Relaxed point defects in Mo8Ga41 (R-3)

Each is one defect in a periodic cell, named by the atoms that it adds and removes. Nearby atoms may have rearranged, and its site needn't be the most stable one. Unless it was free, the lattice is the bulk crystal's, which may come from another functional.

One interstitial F atom (FGa82Mo16), relaxed in r2SCAN with the lattice free:
99
Lattice="-0.0089 8.076 10.0797 6.9912 4.0287 -10.0782 -0.0071 0.0009 -30.2397" pbc="T T T"
Mo 6.972 4.021 -36.073
Ga 5.804 5.775 -34.553
Ga 6.663 7.841 -32.869
F 5.829 4.203 -32.798
Ga 4.776 3.865 -30.964
Ga 6.831 9.216 -30.294
Mo 6.986 4.029 -29.554
Ga 5.675 6.218 -29.423
Ga 2.474 4.155 -29.201
Mo 4.724 8.51 -28.807
Ga 6.049 10.723 -28.004
Ga 3.407 6.447 -27.786
Ga 6.978 8.094 -27.696
Ga 5.239 4.179 -27.611
Mo 2.77 4.182 -26.632
Ga 4.619 8.253 -26.232
Ga 1.297 2.161 -26.018
Ga 4.775 5.469 -25.195
Ga 4.245 2.632 -25.102
Ga 6.01 10.126 -24.594
Ga 2.546 8.058 -24.473
Ga 2.101 4.182 -24.173
Mo 5.057 7.849 -23.711
Ga 3.468 6.066 -22.765
Ga 3.785 9.898 -22.773
Ga 2.911 2.062 -22.565
Ga 0.688 6.602 -22.588
Ga 6.158 5.723 -22.513
Mo 1.917 4.401 -21.614
Ga 4.858 7.987 -21.148
Ga 4.407 3.986 -20.984
Ga 0.99 2.112 -20.751
Mo 6.959 4.043 -20.672
Ga 2.547 9.395 -20.174
Ga 2.524 6.463 -20.116
Ga 5.809 9.851 -19.301
Ga 5.756 5.831 -19.233
Ga 2.337 3.825 -19.122
Mo 4.231 7.892 -18.695
Ga 1.655 7.927 -17.9
Ga 6.684 7.834 -17.735
Ga 3.5 10.087 -17.66
Ga 1.018 1.413 -17.532
Ga 3.553 5.654 -17.505
Mo 2.245 3.542 -16.56
Ga 4.411 7.959 -16.123
Ga 4.795 3.795 -16.033
Ga 1.379 5.928 -15.933
Ga 0.135 3.022 -15.056
Ga 6.865 9.224 -15.137
Mo 6.975 4.034 -14.652
Ga 5.702 6.268 -14.353
Ga 2.068 8.183 -14.265
Ga 2.587 4.147 -14.108
Mo 4.732 8.577 -13.665
Ga 5.243 4.122 -12.661
Ga 3.311 6.504 -12.68
Ga 6.06 10.72 -12.726
Ga 0.377 4.288 -12.485
Ga 6.935 8.031 -12.517
Ga 0.769 8.104 -12.093
Mo 2.859 4.177 -11.542
Ga 4.579 8.37 -11.093
Ga 1.356 2.153 -10.883
Ga 1.233 6.076 -10.659
Ga 4.622 5.59 -10.186
Ga 4.456 2.702 -10.043
Ga 2.565 8.104 -9.301
Ga 6.021 10.121 -9.181
Ga 2.09 4.08 -9.061
Mo 5.038 7.749 -8.628
Ga 3.386 6.057 -7.682
Ga 3.849 9.931 -7.683
Ga 6.19 5.651 -7.622
Ga 3.117 2.117 -7.468
Ga 0.676 6.643 -7.198
Mo 1.982 4.299 -6.482
Ga 4.805 7.991 -6.083
Ga 0.912 1.968 -5.981
Ga 4.455 3.936 -5.932
Ga 2.412 9.291 -5.053
Ga 2.812 6.26 -5.028
Ga -0.006 8.05 -4.973
Ga 5.74 9.841 -4.303
Ga 2.236 3.744 -4.011
Mo 4.253 7.806 -3.58
Ga 1.565 7.939 -2.723
Ga 3.482 10.022 -2.552
Ga 0.932 1.378 -2.475
Ga 3.357 5.708 -2.364
Mo 2.27 3.54 -1.452
Ga 4.409 7.924 -1.016
Ga 1.226 5.843 -0.694
Ga 0.126 2.751 0.033
Ga 2.175 8.2 0.882
Ga 0.052 8.009 2.51
Ga 0.316 4.319 2.615
Ga 1.262 6.256 4.149
Ga 0.019 8.052 9.979

One interstitial O atom (Ga82Mo16O), relaxed in r2SCAN with the lattice free:
99
Lattice="-7.0135 4.0813 -9.9866 7.0143 4.0671 -9.993 0.0137 0.0587 -29.9457" pbc="T T T"
Mo 0.005 8.188 -45.343
Ga -0.898 6.176 -43.974
Ga -3.133 5.971 -42.578
Ga 1.326 6.388 -40.863
Ga -4.325 5.451 -40.085
Ga 6.964 4.104 -39.724
Mo 0.015 8.176 -39.494
Ga -1.258 5.952 -39.175
Ga 2.138 4.31 -38.992
Mo -2.809 3.963 -38.51
Ga -5.46 4 -37.641
Ga 3.559 6.119 -37.57
Ga -0.353 3.938 -37.524
Ga -3.523 6.1 -37.393
Ga 0.773 6.673 -37.421
Mo 1.965 4.489 -36.437
Ga -2.619 3.953 -35.934
Ga 4.452 4.218 -35.717
Ga -0.138 5.38 -35.016
Ga 2.428 6.663 -34.946
Ga -1.259 2.331 -34.268
Ga 2.344 3.935 -33.993
Ga -4.77 4.318 -34.04
Mo -2.222 4.655 -33.496
Ga 1.057 1.539 -32.602
Ga -3.46 2.523 -32.528
Ga 0.023 4.099 -32.483
Ga 3.548 5.786 -32.336
Ga -1.002 6.682 -32.339
Mo 2.285 3.622 -31.454
Ga 4.843 3.944 -30.93
Ga -2.294 4.349 -30.939
Ga 1.348 5.972 -30.743
Ga -2.204 1.558 -30.054
Ga 0.146 3.002 -29.937
Ga -4.406 4.163 -29.24
Ga 2.594 4.187 -29.002
Ga -0.907 6.164 -29.04
Mo -1.915 3.827 -28.473
Ga 5.204 4.241 -27.644
Ga -3.156 5.949 -27.594
Ga -0.711 1.671 -27.376
Ga 0.394 4.267 -27.377
Mo 2.855 4.277 -26.459
Ga -2.135 3.939 -25.955
Ga 1.315 6.33 -25.903
Ga 1.332 2.251 -25.704
Ga -6.969 4.101 -24.966
Ga -4.37 5.483 -24.989
Ga 4.571 2.83 -24.933
Ga -1.25 5.941 -24.214
Ga -1.255 1.875 -23.995
Ga 2.102 4.209 -24.011
Mo -2.79 3.959 -23.524
Ga -5.382 3.983 -22.631
Ga 3.545 6.059 -22.572
Ga 0.054 0.12 -22.456
Ga -0.347 3.907 -22.534
Ga 0.877 6.686 -22.478
Ga 3.138 2.264 -22.386
Ga -3.467 6.106 -22.398
Mo 1.944 4.449 -21.451
Ga 0.96 2.063 -20.883
Ga -2.57 3.961 -20.947
Ga 4.449 4.083 -20.727
Mo -6.993 4.102 -20.43
Ga -0.147 5.435 -20.004
Ga 2.715 6.351 -19.887
Ga -1.25 2.308 -19.271
Ga -4.778 4.279 -19.096
Ga 2.322 3.746 -19
Mo -2.263 4.601 -18.48
Ga -3.482 2.479 -17.556
Ga 0.041 4.092 -17.563
Ga 0.928 1.378 -17.372
Ga 3.535 5.71 -17.326
Ga -1.054 6.552 -17.189
Mo 2.235 3.548 -16.441
Ga 4.819 3.887 -15.988
Ga -2.305 4.284 -15.951
Ga 1.339 5.938 -15.767
Ga -2.262 1.492 -15.04
Ga 0.133 2.877 -14.979
Mo -6.989 4.088 -14.582
Ga -4.403 4.063 -14.282
Ga 2.583 4.18 -14.022
Mo -1.911 3.744 -13.51
Ga 5.188 4.253 -12.708
Ga -0.727 1.57 -12.474
Ga 0.377 4.269 -12.408
Mo 2.813 4.259 -11.49
O -5.735 4.205 -11.193
Ga -2.13 3.894 -10.991
Ga 1.312 2.252 -10.751
Ga 4.509 2.785 -9.951
Ga -1.251 1.822 -9.024
Ga -0.003 0.051 -7.503
Ga 3.155 2.285 -7.441
Ga 0.904 2.057 -6

One interstitial S atom (Ga82Mo16S), relaxed in r2SCAN with the lattice free:
99
Lattice="0.0308 -8.0523 -10.1537 -6.9774 4.025 -10.1314 0.0807 -0.009 -30.4537" pbc="T T T"
Mo -6.833 -3.986 -46.389
Ga -4.523 -3.935 -45.204
S -6.491 -3.221 -43.938
Ga -3.367 -5.643 -43.255
Ga -5.889 -1.988 -41.205
Ga -2.393 -6.394 -40.649
Mo -6.885 -4.008 -39.931
Ga -4.321 -3.966 -39.771
Ga -4.489 -0.177 -39.547
Mo -1.862 -4.287 -39.169
Ga -0.589 -6.579 -38.392
Ga -2.941 -2.035 -38.199
Ga -6.891 0.028 -38.062
Ga -3.326 -6.041 -38.015
Ga -5.877 -2.584 -37.943
Mo -4.636 -0.438 -36.964
Ga -2.053 -3.959 -36.598
Ga -5.62 1.83 -36.306
Ga -4.466 -2.763 -35.551
Ga -6.731 -1.059 -35.437
Ga -1.248 -6.125 -35.062
Ga -1.184 -2.174 -34.753
Ga -4.328 0.121 -34.472
Mo -2.653 -4.23 -34.066
Ga -0.229 -4.286 -33.093
Ga -5.13 -4.111 -33.062
Ga -3.377 -1.978 -33.044
Ga -6.576 0.54 -32.894
Ga -1.53 0.149 -32.789
Mo -4.059 0.206 -31.89
Ga -2.471 -4.114 -31.476
Ga -5.609 -1.775 -31.275
Mo -6.892 -3.972 -31.198
Ga -5.576 2.126 -31.018
Ga -0.047 -2.876 -30.502
Ga -2.461 -1.312 -30.417
Ga -1.264 -5.874 -29.59
Ga -4.821 -3.824 -29.542
Ga -4.753 0.063 -29.387
Mo -2.18 -3.554 -29
Ga -0.948 -1.37 -28.072
Ga -3.533 -5.593 -28.019
Ga -3.832 -1.902 -27.762
Ga -6.182 2.503 -27.738
Mo -4.957 0.32 -26.814
Ga -2.294 -3.765 -26.404
Ga -5.992 -2.1 -26.231
Ga -2.5 -0.159 -26.092
Ga 0.071 -8.048 -25.426
Ga -2.381 -6.49 -25.411
Ga -4.43 2.423 -25.313
Ga -0.935 -1.997 -24.701
Mo -6.898 -4.009 -24.63
Ga -4.349 -3.96 -24.537
Ga -4.606 -0.333 -24.327
Mo -1.859 -4.378 -23.951
Ga -2.84 -1.957 -22.95
Ga -0.668 -6.44 -22.945
Ga -3.436 -5.997 -22.781
Ga -3.438 1.621 -22.725
Ga -5.968 -2.615 -22.637
Ga -0.406 -0.864 -22.293
Mo -4.72 -0.449 -21.724
Ga -1.986 -4.104 -21.363
Ga -5.728 1.853 -21.106
Ga -2.293 -0.051 -20.83
Ga -4.228 -2.669 -20.425
Ga -6.931 -4.014 -20.283
Ga -6.823 -1.112 -20.245
Ga -1.133 -6.283 -19.451
Ga -1.168 -2.236 -19.452
Ga -4.488 0.173 -19.242
Mo -2.72 -4.186 -18.852
Ga -0.201 -4.366 -17.927
Ga -5.214 -4.149 -17.939
Ga 0.039 -8.031 -17.752
Ga -3.382 -1.954 -17.794
Ga -6.681 0.438 -17.651
Ga -1.557 0.165 -17.486
Mo -4.186 0.209 -16.685
Ga -2.315 -4.118 -16.313
Ga -5.728 -1.741 -16.235
Ga -5.734 2.32 -16.074
Ga -0.058 -2.814 -15.264
Ga -2.724 -1.356 -15.144
Ga -1.222 -5.854 -14.463
Ga -4.852 0.194 -14.193
Mo -2.258 -3.551 -13.792
Ga -0.883 -1.267 -13.003
Ga 0.033 -3.969 -12.731
Ga -3.799 -1.814 -12.579
Ga -6.211 2.467 -12.573
Mo -5.018 0.279 -11.598
Ga -2.253 -3.679 -11.195
Ga -2.5 0.006 -10.914
Ga -4.598 2.544 -10.123
Ga -0.903 -1.841 -9.308
Ga -3.336 1.614 -7.495
Ga -2.098 -0.134 -5.923
